Relaxed point defects in TlKSnSe5 (I4/mcm)

Each is one defect in a periodic cell, named by the atoms that it adds and removes. Nearby atoms may have rearranged, and its site needn't be the most stable one. Unless it was free, the lattice is the bulk crystal's, which may come from another functional.

One interstitial Se atom (K8Se41Sn8Tl8, charge +1, atomic moments summing to 0.7 μB), loosely relaxed in r2SCAN+rVV10:
65
Lattice="-7.9124 -7.9124 0 7.9124 -7.9124 0 0 0 14.0264" pbc="T T T"
K 3.946 -11.876 0.035
Se -0.034 -11.856 0.066
Se -5.826 -6.666 0.547
Se -2.723 -9.121 1.724
Se 2.585 -6.513 1.708
Se -1.374 -13.229 1.838
Se -1.382 -5.266 1.843
Se 1.372 -2.55 1.836
Se 1.344 -10.512 1.921
Se 5.227 -9.336 1.949
Se -5.482 -6.076 2.773
Tl -0.043 -7.864 3.466
Tl 7.806 -7.922 3.474
Sn 3.884 -7.826 3.489
Sn 0.08 -3.978 3.514
Tl 3.944 -3.956 3.471
Sn -0.093 -11.823 3.575
Sn -3.881 -7.921 3.625
Tl -3.728 -3.742 3.684
Se -1.505 -10.389 5.098
Se -5.332 -9.355 5.114
Se 2.517 -9.254 5.103
Se 1.455 -5.396 5.109
Se -2.487 -6.556 5.245
Se 5.311 -6.528 5.151
Se -1.24 -2.575 5.209
Se 1.245 -13.161 5.3
Se -3.916 -7.975 6.963
K 0.033 -7.979 7
K -7.885 -7.904 6.999
Se 3.926 -7.937 6.985
K -3.966 -4.002 7.041
Se 0.061 -4.003 7.029
K 4.015 -4.033 6.995
Se -0.11 -11.822 7.11
Se -5.314 -9.438 8.694
Se 1.268 -13.193 8.841
Se 2.558 -9.316 8.759
Se -2.487 -6.612 8.767
Se -1.286 -2.653 8.768
Se 5.333 -6.597 8.874
Se 1.418 -5.394 8.908
Se -1.435 -10.467 9.033
Sn -3.83 -8.137 10.282
Tl -3.926 -3.987 10.445
Sn 3.913 -7.982 10.465
Tl 0.05 -7.944 10.503
Sn 0.044 -3.981 10.521
Tl 3.954 -4.043 10.497
Tl 0.02 -0.084 10.483
Sn -0.017 -11.863 10.616
Se -5.214 -6.599 11.739
Se -2.435 -9.43 11.962
Se 5.188 -9.447 12.075
Se -1.385 -5.336 12.128
Se -1.352 -13.33 12.209
Se 1.424 -10.543 12.241
Se 2.59 -6.576 12.157
Se 1.39 -2.579 12.188
Se -3.823 -7.833 13.704
K 7.406 -8.275 13.937
K -3.927 -11.838 13.984
K 0.014 -7.921 13.995
Se 3.86 -7.946 13.989
Se -0.015 -3.925 14.02

One interstitial Se atom (K8Se41Sn8Tl8, charge -1, atomic moments summing to 0.7 μB), loosely relaxed in r2SCAN+rVV10:
65
Lattice="-7.9124 -7.9124 0 7.9124 -7.9124 0 0 0 14.0264" pbc="T T T"
Se -5.643 -6.484 0.338
Se -3.818 -8.051 0.512
Se 2.573 -6.533 1.719
Se -1.342 -13.346 1.786
Se 1.474 -10.541 1.845
Se -1.41 -5.343 1.877
Se 1.368 -2.568 1.914
Se 5.287 -9.313 1.957
Se -2.077 -9.782 2.107
Se -5.667 -6.112 2.754
Sn -3.84 -8.037 3.187
Sn -0.255 -11.641 3.413
Tl -0.004 -7.891 3.504
Tl 7.8 -7.872 3.517
Sn 3.889 -7.847 3.49
Sn 0.004 -3.998 3.538
Tl 3.949 -3.997 3.507
Tl 4.001 -11.762 3.591
Se -5.256 -9.32 4.981
Se 2.547 -9.263 5.135
Se -2.574 -6.645 5.055
Se 1.143 -13.04 5.171
Se 5.289 -6.541 5.197
Se 1.395 -5.387 5.159
Se -1.318 -2.607 5.232
Se -1.477 -10.412 5.316
Se -3.932 -7.927 6.79
Se -0.115 -11.745 7.015
K -7.785 -7.895 6.966
K -0.013 -7.905 7.018
Se 3.936 -7.919 6.987
K -3.995 -4.079 6.983
Se 0.033 -3.98 7.039
K 3.925 -3.973 7.019
Se 1.309 -13.222 8.812
Se -5.332 -9.384 8.757
Se 2.541 -9.312 8.796
Se -2.507 -6.558 8.797
Se -1.319 -2.617 8.784
Se 5.329 -6.558 8.869
Se 1.403 -5.387 8.939
Se -1.475 -10.425 8.985
Sn -3.875 -8.043 10.372
Tl -3.974 -4.009 10.42
Sn -0.02 -11.855 10.5
Tl -3.946 -11.841 10.516
Tl -0.036 -7.977 10.528
Tl -7.851 -7.932 10.453
Sn 3.902 -7.943 10.462
Sn 0.011 -3.963 10.514
Se -5.38 -6.488 11.692
Se -2.506 -9.415 11.983
Se -1.343 -13.295 12.145
Se 5.255 -9.347 12.079
Se -1.392 -5.336 12.146
Se 1.4 -10.554 12.193
Se 2.583 -6.575 12.185
Se 1.347 -2.605 12.244
Se 0.042 -11.916 14.015
K -3.844 -11.775 14.017
K 4.078 -11.727 13.995
K 7.544 -8.172 13.963
K -0.112 -8.038 14.012
Se 3.908 -7.929 13.984
Se -0.017 -3.955 14.022

One interstitial Se atom (K8Se41Sn8Tl8, charge -3, atomic moments summing to 0.6 μB), loosely relaxed in r2SCAN+rVV10:
65
Lattice="-7.9124 -7.9124 0 7.9124 -7.9124 0 0 0 14.0264" pbc="T T T"
Se 3.96 -7.901 0.026
K -0.057 -15.668 0.059
Se 0.078 -3.893 0.091
Se -2.971 -6.548 0.236
Se 2.592 -6.545 1.805
Se 1.321 -10.442 1.949
Se 5.339 -9.281 1.872
Se 1.439 -2.486 1.861
Se -1.509 -13.35 1.982
Se -2.573 -9.443 2.119
Se -1.14 -5.276 2.077
Se -5.665 -6.285 2.199
Sn -4.064 -7.84 3.364
Sn 0.044 -12.023 3.473
Tl -3.882 -11.889 3.518
Tl -0.032 -7.916 3.537
Sn 4.005 -7.846 3.516
Tl -3.879 -3.986 3.481
Tl -0.037 -15.781 3.57
Sn 0.193 -3.846 3.663
Se -5.326 -9.27 5.11
Se 2.631 -9.276 5.135
Se -2.632 -6.545 5.115
Se 1.409 -13.269 5.211
Se -1.266 -10.583 5.195
Se 5.37 -6.51 5.188
Se -1.34 -2.549 5.225
Se 1.524 -5.294 5.287
Se -3.935 -7.909 6.873
K -3.834 -11.882 6.99
Se 0.016 -11.868 6.963
K 3.933 -11.866 6.995
Se 3.978 -7.963 7.03
K -7.886 -7.898 7.028
K 0.107 -7.89 7.006
Se 0.051 -3.989 7.102
Se -5.284 -9.41 8.717
Se -2.51 -6.517 8.74
Se -1.355 -10.46 8.783
Se 1.505 -5.288 8.811
Se -1.337 -2.646 8.838
Se 2.621 -9.366 8.906
Se 5.34 -6.566 8.923
Se 1.476 -13.32 8.994
Sn -3.76 -8.104 10.295
Sn 0.057 -11.779 10.441
Tl -3.902 -11.838 10.494
Tl 0.048 -7.881 10.458
Tl -3.834 -3.993 10.521
Tl -0.032 -0.148 10.469
Sn 3.949 -7.952 10.555
Sn 0.052 -4.035 10.586
Se -2.288 -9.442 11.817
Se -5.402 -6.762 11.822
Se 1.49 -10.328 11.939
Se -1.279 -13.197 12.11
Se 5.369 -9.294 12.21
Se 2.591 -6.515 12.178
Se -1.395 -5.432 12.268
Se 1.394 -2.526 12.303
Se -4.635 -8.111 13.644
Se -0.004 -11.816 13.975
K -3.764 -11.714 13.98
K 3.616 -11.616 14.006
K -0.1 -8.114 14.014

K in place of one Tl atom (K9Se40Sn8Tl7, charge -2), relaxed in r2SCAN+rVV10:
64
Lattice="-7.9124 -7.9124 0 7.9124 -7.9124 0 0 0 14.0264" pbc="T T T"
Se -3.958 -7.921 0.003
K 0.107 -7.886 0.01
Se 3.997 -7.948 0.016
K 3.927 -4.071 0.013
Se -1.368 -13.255 1.838
Se -5.315 -6.515 1.822
Se -1.375 -5.34 1.799
Se 1.369 -2.571 1.849
Se 1.383 -10.503 1.88
Se -2.573 -9.284 1.853
Se 5.305 -9.24 1.904
Se 2.451 -6.411 2.014
Sn -0.005 -11.881 3.515
Sn -3.932 -7.877 3.488
Tl 0.029 -7.867 3.501
K 7.899 -7.909 3.5
Sn 3.899 -7.823 3.507
Sn 0.056 -4.037 3.495
Tl 3.927 -3.993 3.499
Tl -3.905 -3.923 3.504
Se 1.504 -5.464 4.978
Se -5.342 -9.266 5.099
Se -1.334 -2.618 5.108
Se 1.369 -13.253 5.182
Se -1.375 -10.486 5.15
Se 2.585 -9.285 5.153
Se -2.579 -6.526 5.192
Se 5.33 -6.515 5.201
Se -0.009 -11.87 7
Se -3.955 -7.901 7.014
Se 3.966 -7.903 7.009
K 0.038 -7.804 6.994
K 3.835 -3.972 6.986
K -3.852 -3.927 7.021
Se -0.033 -3.935 6.99
K -0.047 -0.108 7.06
Se -1.367 -10.482 8.812
Se -5.32 -9.289 8.838
Se 2.589 -9.29 8.816
Se 1.37 -13.245 8.864
Se -2.579 -6.554 8.902
Se 5.333 -6.518 8.881
Se 1.323 -5.283 8.893
Se -1.516 -2.447 9.053
Sn -0.002 -11.843 10.491
Tl 3.96 -11.839 10.515
Sn 4.014 -7.989 10.517
Sn -3.96 -7.942 10.541
Tl 0.072 -7.88 10.516
Tl 3.881 -3.995 10.513
Sn -0.057 -3.885 10.512
Tl -0.004 -0.038 10.513
Se 5.475 -9.431 11.97
Se -1.383 -13.232 12.126
Se 2.637 -6.595 12.138
Se -1.381 -5.351 12.146
Se 1.357 -10.497 12.2
Se -2.597 -9.308 12.22
Se -5.329 -6.538 12.169
Se 1.373 -2.584 12.212
Se 0.004 -11.879 14.02
K 4.004 -11.755 14.009
K 7.801 -7.933 13.965
Se -0.003 -3.959 14.02

K in place of one Sn atom (K9Se40Sn7Tl8, charge -1), relaxed in r2SCAN+rVV10:
64
Lattice="-7.9124 -7.9124 0 7.9124 -7.9124 0 0 0 14.0264" pbc="T T T"
K 3.909 -11.822 0.033
K 0.107 -7.954 0.017
Se -0.099 -3.973 0.013
Se 3.873 -7.915 0.1
Se -0.319 -11.8 0.194
Se -1.941 -13.169 1.276
Se 1.222 -10.643 1.726
Se -5.459 -6.506 1.831
Se -1.364 -5.48 1.77
Se -2.581 -9.322 1.88
Se 5.277 -9.276 1.901
Se 2.592 -6.519 1.94
Se 1.327 -2.657 1.961
Sn -3.987 -7.86 3.396
K 0 -12.874 3.503
Tl -3.749 -11.89 3.479
Tl 3.749 -11.891 3.531
Tl 0.002 -8.741 3.505
Sn 0.001 -4.217 3.505
Tl 0.003 -0.358 3.506
Sn 3.991 -7.86 3.61
Se -1.326 -2.657 5.05
Se -5.272 -9.276 5.108
Se 2.586 -9.32 5.131
Se -2.588 -6.52 5.069
Se 5.461 -6.505 5.177
Se 1.365 -5.478 5.241
Se -1.221 -10.643 5.282
Se 1.939 -13.175 5.731
Se 0.32 -11.801 6.812
Se -3.867 -7.916 6.907
K 0.147 -15.653 7.027
K -3.908 -11.823 6.977
K -0.103 -7.956 6.994
Se 0.1 -3.972 6.995
Se 3.961 -7.865 7.148
K -3.665 -3.696 7.143
Se -5.294 -9.243 8.745
Se -2.545 -6.435 8.8
Se -1.228 -2.439 8.807
Se 2.614 -9.156 8.881
Se 5.287 -6.517 8.939
Se 1.388 -5.282 8.902
Se -1.475 -10.333 9.017
Se 1.484 -13.224 9.121
Sn -3.925 -7.855 10.374
Tl 0.001 -15.733 10.517
Tl -3.923 -11.737 10.49
Sn 0.002 -11.728 10.517
Tl 3.925 -11.737 10.544
Tl 0.002 -7.926 10.518
Sn 0 -3.857 10.517
Sn 3.928 -7.853 10.661
Se -1.482 -13.222 11.913
Se 1.477 -10.333 12.018
Se -5.284 -6.519 12.097
Se -1.387 -5.282 12.134
Se -2.61 -9.157 12.153
Se 2.548 -6.435 12.237
Se 1.224 -2.438 12.228
Se 5.296 -9.243 12.29
Se -3.957 -7.867 13.886
K 3.664 -3.691 13.892
K -0.149 -15.644 14.008

K in place of one Sn atom (K9Se40Sn7Tl8, charge -3), relaxed in r2SCAN+rVV10:
64
Lattice="-7.9124 -7.9124 0 7.9124 -7.9124 0 0 0 14.0264" pbc="T T T"
K 0.1 -8.034 0.038
Se -0.075 -3.962 0.022
K 3.785 -11.804 0.07
Se 3.889 -7.957 0.112
Se -0.206 -11.868 0.243
Se -1.895 -13.239 1.31
Se 1.229 -10.563 1.793
Se -1.381 -5.45 1.772
Se -2.59 -9.336 1.912
Se 5.284 -9.308 1.921
Se -5.488 -6.531 1.851
Se 2.629 -6.54 1.913
Se 1.333 -2.647 1.974
Sn -4.014 -7.889 3.415
K -0.017 -12.771 3.532
Tl -3.625 -11.907 3.487
Tl -0.021 -8.353 3.527
Sn -0.01 -4.192 3.511
Tl -0.022 -0.276 3.511
Tl 3.601 -11.906 3.553
Sn 3.978 -7.892 3.62
Se -5.314 -9.305 5.119
Se 2.564 -9.335 5.137
Se -2.665 -6.54 5.126
Se -1.345 -2.653 5.065
Se 5.455 -6.538 5.188
Se -1.259 -10.563 5.265
Se 1.352 -5.456 5.255
Se 1.887 -13.209 5.736
Se 0.185 -11.857 6.811
Se -3.928 -7.955 6.921
K 0.145 -15.631 7.047
K -3.827 -11.81 6.973
K -0.129 -8.03 7.013
Se 0.061 -3.965 7.004
K -3.72 -3.727 7.126
Se 3.953 -7.911 7.157
Se -5.344 -9.318 8.796
Se -2.566 -6.483 8.818
Se -1.265 -2.461 8.826
Se 2.601 -9.193 8.897
Se 1.373 -5.297 8.902
Se 5.275 -6.548 8.953
Se 1.482 -13.268 9.147
Se -1.509 -10.357 9.079
Sn -3.956 -7.908 10.382
Tl -0.01 -15.733 10.533
Tl -3.924 -11.803 10.517
Sn -0.012 -11.782 10.541
Tl -0.01 -7.918 10.535
Sn -0.001 -3.87 10.528
Tl 3.911 -11.796 10.55
Sn 3.938 -7.904 10.676
Se -1.5 -13.268 11.937
Se 1.488 -10.354 11.995
Se -5.29 -6.546 12.106
Se -2.624 -9.186 12.172
Se 2.545 -6.486 12.246
Se -1.384 -5.285 12.159
Se 1.263 -2.47 12.237
Se 5.319 -9.311 12.273
Se -3.983 -7.903 13.902
K 3.722 -3.736 13.944
K -0.149 -15.658 14.013

K in place of one Sn atom (K9Se40Sn7Tl8, charge -2, atomic moments summing to 0.7 μB), relaxed in r2SCAN+rVV10:
64
Lattice="-7.9124 -7.9124 0 7.9124 -7.9124 0 0 0 14.0264" pbc="T T T"
K 0.096 -7.996 0.025
Se -0.073 -3.965 0.022
K 3.817 -11.818 0.054
Se 3.908 -7.954 0.112
Se -0.25 -11.831 0.246
Se -1.918 -13.206 1.301
Se 1.209 -10.585 1.789
Se -5.486 -6.534 1.845
Se -1.376 -5.461 1.775
Se -2.589 -9.339 1.914
Se 5.287 -9.318 1.929
Se 2.645 -6.53 1.917
Se 1.339 -2.657 1.983
Sn -4.017 -7.891 3.412
K -0.01 -12.823 3.524
Tl -3.657 -11.897 3.502
Tl 3.633 -11.896 3.538
Tl -0.017 -8.395 3.523
Sn -0.009 -4.207 3.514
Tl -0.019 -0.325 3.515
Sn 3.986 -7.89 3.625
Se -5.316 -9.316 5.111
Se 2.564 -9.337 5.13
Se -2.673 -6.534 5.121
Se -1.354 -2.662 5.055
Se 5.459 -6.538 5.196
Se -1.235 -10.587 5.262
Se 1.349 -5.467 5.258
Se 1.903 -13.192 5.749
Se 0.228 -11.823 6.802
Se -3.935 -7.956 6.922
K 0.143 -15.658 7.049
K -3.852 -11.822 6.986
K -0.12 -7.997 7.02
Se 0.056 -3.968 7.009
K -3.7 -3.707 7.14
Se 3.953 -7.907 7.159
Se -5.338 -9.308 8.788
Se -2.582 -6.48 8.808
Se -1.26 -2.458 8.83
Se 2.6 -9.189 8.898
Se 5.274 -6.547 8.946
Se 1.367 -5.295 8.903
Se 1.473 -13.258 9.144
Se -1.497 -10.356 9.059
Sn -3.956 -7.902 10.387
Tl -0.012 -15.729 10.534
Tl -3.924 -11.795 10.514
Sn -0.012 -11.772 10.542
Tl -0.011 -7.935 10.535
Sn -0.007 -3.873 10.531
Tl 3.905 -11.792 10.553
Sn 3.937 -7.9 10.673
Se -1.497 -13.26 11.937
Se 1.476 -10.352 12.016
Se -5.293 -6.547 12.114
Se -2.623 -9.186 12.169
Se -1.385 -5.29 12.161
Se 1.25 -2.463 12.235
Se 5.313 -9.306 12.279
Se 2.561 -6.482 12.256
Se -3.978 -7.901 13.903
K 3.691 -3.717 13.931
K 7.757 -7.757 14.018

K in place of one Se atom (K9Se39Sn8Tl8, charge +1), relaxed in r2SCAN+rVV10:
64
Lattice="-7.9124 -7.9124 0 7.9124 -7.9124 0 0 0 14.0264" pbc="T T T"
K 3.92 -3.982 0.054
K -0.003 -0.033 0.053
Se -0.285 -12.295 0.191
K 1.938 -9.89 1.205
Se 1.365 -2.595 1.836
Se -2.506 -9.301 1.869
Se 5.251 -9.346 1.908
Se 2.514 -6.612 1.854
Se -5.362 -6.463 1.858
Se -1.466 -13.363 1.975
Se -1.411 -5.361 1.979
Sn -3.963 -7.897 3.432
Sn 0.231 -11.721 3.479
Sn 0.026 -3.956 3.526
Tl 0.055 -15.76 3.561
Tl -3.894 -11.828 3.55
Tl -0.087 -7.843 3.611
Sn 3.991 -7.841 3.565
Tl -3.928 -4.045 3.599
Se -5.309 -9.286 5.095
Se 5.42 -6.433 5.073
Se -1.406 -2.599 5.135
Se -1.37 -10.577 5.207
Se 2.623 -9.23 5.241
Se -2.605 -6.553 5.18
Se 1.358 -5.349 5.204
Se 1.299 -13.269 5.344
K -3.91 -11.902 7.035
Se -0.03 -11.937 7.022
Se -3.927 -7.903 6.96
K 7.883 -7.92 7.033
Se -0.002 -3.962 6.991
K -0.079 -7.998 7.055
Se 3.971 -7.896 7.056
K -4.014 -4.016 7.061
Se -5.341 -9.327 8.832
Se 2.65 -9.216 8.757
Se -1.363 -2.536 8.811
Se -2.565 -6.519 8.86
Se 1.415 -5.315 8.866
Se 1.362 -13.288 9.031
Se -1.432 -10.474 8.999
Se 5.375 -6.5 8.991
Sn -3.962 -7.931 10.44
Sn 0.029 -3.896 10.448
Tl -3.978 -11.821 10.531
Tl 3.933 -11.799 10.491
Tl 0.036 -7.939 10.494
Tl 0.008 -0.047 10.528
Sn 0.058 -11.758 10.592
Sn 3.968 -7.92 10.553
Se -1.385 -5.315 11.988
Se 1.493 -10.359 12.105
Se -5.316 -6.561 12.121
Se 5.33 -9.28 12.246
Se -2.627 -9.243 12.217
Se 2.587 -6.523 12.175
Se -1.373 -13.226 12.272
Se 1.329 -2.615 12.276
Se -3.938 -7.911 13.944
K -0.255 -7.562 13.922
K -3.661 -4.244 13.93
Se 4.021 -7.852 14.014
Se -0.003 -3.941 13.999

K in place of one Se atom (K9Se39Sn8Tl8, charge -1), relaxed in r2SCAN+rVV10:
64
Lattice="-7.9124 -7.9124 0 7.9124 -7.9124 0 0 0 14.0264" pbc="T T T"
K -0.713 -11.161 -0.001
Se -3.987 -7.885 0.001
K 7.838 -7.868 0.004
Se -5.322 -6.528 1.821
Se -1.383 -5.323 1.822
Se -2.597 -9.262 1.872
Se 5.331 -9.295 1.883
Se 2.595 -6.554 1.859
Se 1.363 -2.571 1.884
Se -1.433 -13.351 2.026
Se 1.486 -10.44 2.027
Tl -0.022 -15.776 3.529
Tl -3.876 -11.936 3.516
Sn 0.054 -11.923 3.485
Tl 3.915 -11.863 3.524
Tl 0.061 -7.983 3.512
Sn -3.962 -7.875 3.529
Sn 3.958 -7.921 3.541
Sn 0.004 -3.991 3.507
Se -1.34 -10.521 5.143
Se -5.318 -9.304 5.13
Se -1.375 -2.596 5.134
Se 1.406 -13.283 5.198
Se 2.589 -9.291 5.2
Se 5.334 -6.551 5.193
Se -2.574 -6.543 5.196
Se 1.375 -5.344 5.19
K -3.936 -11.872 7.003
Se 0.022 -11.891 7.009
K -7.898 -7.923 7.009
Se -3.939 -7.933 7.012
K -0.005 -7.923 7.01
Se 3.957 -7.915 7.008
K -3.963 -3.969 7.011
Se 0.012 -3.971 7.009
Se -1.339 -10.533 8.822
Se -5.31 -9.313 8.825
Se 2.59 -9.289 8.826
Se 5.332 -6.547 8.818
Se -1.367 -2.586 8.815
Se 1.409 -13.285 8.87
Se -2.573 -6.552 8.89
Se 1.387 -5.33 8.896
Tl -3.86 -11.895 10.503
Sn 0.034 -11.904 10.535
Tl 3.927 -11.817 10.491
Tl 0.039 -8.022 10.497
Sn -3.972 -7.934 10.496
Sn 3.983 -7.936 10.479
Tl 7.869 -7.898 10.491
Sn -0.001 -3.928 10.51
Se -1.424 -13.362 11.991
Se 1.473 -10.433 11.997
Se -5.343 -6.538 12.137
Se 2.588 -6.539 12.095
Se -1.397 -5.313 12.132
Se -2.617 -9.276 12.208
Se 5.328 -9.284 12.195
Se 1.34 -2.551 12.195
K 3.915 -11.793 14.019
Se 3.963 -7.921 14.023
K 0.105 -7.686 14.003
K 3.72 -4.056 14.018
Se -0.025 -3.934 14.024

K in place of one Se atom (K9Se39Sn8Tl8, charge -3), loosely relaxed in r2SCAN+rVV10:
64
Lattice="-7.9124 -7.9124 0 7.9124 -7.9124 0 0 0 14.0264" pbc="T T T"
K 0.005 -15.71 0.017
Se 3.998 -7.884 0
Se -3.995 -7.681 0.004
K 3.806 -3.981 0.03
K -0.614 -11.143 0.076
Se -5.375 -6.177 1.419
Se -2.585 -9.211 1.763
Se -1.404 -5.343 1.824
Se 5.359 -9.286 1.927
Se 2.57 -6.539 1.861
Se 1.466 -2.453 1.909
Se -1.408 -13.332 2.086
Se 1.524 -10.384 2.155
Sn -4.538 -8.166 3.372
Sn 0.037 -3.977 3.395
Tl -0.273 -7.968 3.487
Sn 3.885 -7.957 3.532
Tl -3.956 -4.217 3.469
Tl -0.03 -15.766 3.569
Sn 0.083 -11.913 3.554
Tl -3.85 -11.847 3.568
Se -2.853 -6.811 5.125
Se 1.339 -5.368 5.127
Se -1.351 -2.656 5.098
Se 1.433 -13.331 5.211
Se -1.354 -10.544 5.196
Se 5.316 -6.602 5.166
Se 2.574 -9.3 5.254
Se -5.454 -9.652 5.611
Se -4.065 -8.114 6.863
Se -0.032 -4.072 6.92
Se 3.956 -7.966 6.995
K -0.124 -7.866 6.972
K -3.872 -4.097 6.96
Se 0.028 -11.91 7.082
K -7.85 -7.936 7.063
K 4.058 -4.073 7.105
Se 2.599 -9.305 8.826
Se 1.446 -5.375 8.843
Se -1.345 -2.56 8.766
Se 1.44 -13.265 8.918
Se -1.273 -10.554 8.859
Se 5.394 -6.57 8.851
Se -2.476 -6.482 8.963
Se -5.366 -9.45 9.069
Sn 0.08 -3.9 10.389
Tl 0.017 -15.792 10.521
Sn -3.889 -7.955 10.455
Tl 0.02 -7.983 10.489
Sn 3.995 -7.932 10.471
Tl -3.894 -3.93 10.463
Tl -3.788 -11.863 10.559
Sn 0.097 -11.886 10.623
Se 1.536 -10.377 12.029
Se -5.27 -6.476 12.025
Se -1.357 -13.335 12.076
Se -2.509 -9.301 12.125
Se 2.629 -6.537 12.129
Se -1.293 -5.234 12.095
Se 5.379 -9.224 12.205
Se 1.378 -2.568 12.175
Se 0.038 -3.88 13.909
K 3.991 -11.645 13.964
K 0.056 -7.666 13.986

Tl in place of one K atom (K7Se40Sn8Tl9, charge -2), relaxed in r2SCAN+rVV10:
64
Lattice="-7.9124 -7.9124 0 7.9124 -7.9124 0 0 0 14.0264" pbc="T T T"
K 0.154 -7.868 0.027
K 3.874 -4.051 0.025
Se -0.009 -3.929 0.008
Se 4.059 -8.046 0.084
Se -1.405 -13.178 1.804
Se -5.29 -6.522 1.774
Se -1.391 -5.326 1.831
Se 1.381 -10.484 1.888
Se -2.557 -9.292 1.869
Se 1.339 -2.563 1.868
Se 5.182 -9.26 2.02
Se 2.352 -6.303 2.098
Tl 7.892 -7.898 3.323
Sn -0.024 -11.862 3.511
Tl 3.949 -11.87 3.509
Sn -3.93 -7.863 3.469
Tl 0.007 -7.852 3.532
Sn 0.062 -4.046 3.519
Tl 3.917 -3.961 3.534
Sn 3.8 -7.741 3.566
Se -5.351 -9.234 5.09
Se -1.348 -2.604 5.099
Se 1.332 -13.249 5.174
Se -1.386 -10.473 5.162
Se 2.543 -9.279 5.187
Se -2.585 -6.52 5.198
Se 5.306 -6.483 5.226
Se 1.441 -5.387 5.159
Se -0.019 -11.857 6.997
Se -3.948 -7.897 6.995
K 0.039 -7.873 7.017
Se 3.961 -7.899 7.036
K -3.903 -3.926 6.99
Se 0.005 -3.94 7.026
K 3.917 -3.93 7.011
K -0.047 -0.053 6.964
Se 1.369 -13.253 8.847
Se -1.36 -10.472 8.821
Se -5.299 -9.291 8.838
Se 2.604 -9.309 8.817
Se -2.539 -6.572 8.865
Se 5.349 -6.542 8.885
Se 1.376 -5.307 8.859
Se -1.37 -2.57 8.866
Sn 0.029 -11.829 10.482
Sn -3.9 -7.964 10.526
Sn 4.055 -8.037 10.522
Tl -7.82 -7.941 10.547
Tl 0.112 -7.904 10.529
Tl -3.944 -4.021 10.45
Tl 3.923 -4.006 10.519
Sn 0 -3.926 10.519
Se 5.582 -9.615 11.739
Se -1.38 -13.187 12.117
Se 2.704 -6.628 12.127
Se -1.351 -5.375 12.132
Se 1.412 -10.499 12.177
Se -2.542 -9.325 12.203
Se -5.276 -6.558 12.151
Se 1.372 -2.586 12.22
Tl 7.122 -8 13.887
Se 0.009 -11.843 14.017
K 4.041 -11.709 13.974
Se -3.939 -7.922 14.011

Tl in place of one K atom (K7Se40Sn8Tl9, charge -4), loosely relaxed in r2SCAN+rVV10:
64
Lattice="-7.9124 -7.9124 0 7.9124 -7.9124 0 0 0 14.0264" pbc="T T T"
K 0.094 -7.784 0.029
K 3.825 -4.056 0.006
Se -0.03 -3.859 0.047
Se 4.211 -8.105 0.149
Se -1.373 -13.229 1.785
Se -2.553 -9.289 1.842
Se -5.276 -6.493 1.759
Se 1.374 -10.472 1.855
Se 1.311 -2.588 1.899
Se -1.501 -5.393 2.016
Se 5.233 -9.215 2.081
Se 2.392 -6.324 2.053
Tl -7.866 -7.893 3.364
Sn -0.03 -11.856 3.479
Tl 3.958 -11.855 3.512
Sn -3.856 -7.788 3.465
Tl 0.021 -7.845 3.508
Tl 3.876 -3.931 3.524
Sn 3.792 -7.708 3.625
Sn 0.009 -4.07 3.557
Se -2.408 -6.343 4.935
Se -1.402 -10.469 5.13
Se -5.282 -9.179 5.065
Se -1.357 -2.555 5.121
Se 1.325 -13.221 5.18
Se 2.532 -9.265 5.237
Se 1.461 -5.389 5.171
Se 5.3 -6.437 5.274
Se -0.038 -11.839 6.989
K -4.037 -11.7 7.024
Se -3.921 -7.907 6.995
K -0.099 -7.852 6.981
K -3.869 -4.069 6.983
Se -0.005 -3.932 7.049
K 0.081 -0.081 6.997
Se 3.945 -7.899 7.059
Se 1.34 -13.229 8.84
Se -1.382 -10.459 8.835
Se 2.584 -9.303 8.811
Se 1.349 -5.313 8.837
Se -2.595 -6.639 8.881
Se 5.341 -6.541 8.874
Se -1.372 -2.599 8.853
Se -5.45 -9.439 9.068
Tl -3.937 -4.087 10.449
Sn -0.008 -11.829 10.504
Sn -3.969 -8.032 10.537
Sn 4.025 -8.012 10.519
Tl 0.051 -7.851 10.527
Tl 3.914 -4.009 10.526
Sn 0.051 -3.884 10.542
Tl -7.826 -7.904 10.558
Se 5.548 -9.639 11.671
Se 1.523 -2.459 12.01
Se 2.674 -6.633 12.125
Se -1.362 -13.225 12.155
Se 1.393 -10.484 12.172
Se -2.548 -9.339 12.233
Se -5.28 -6.546 12.173
Se -1.333 -5.303 12.15
Tl 7.372 -8.39 13.867
Se 0.011 -11.874 14.012
K 4.109 -11.665 13.996
Se -3.933 -7.918 14.015
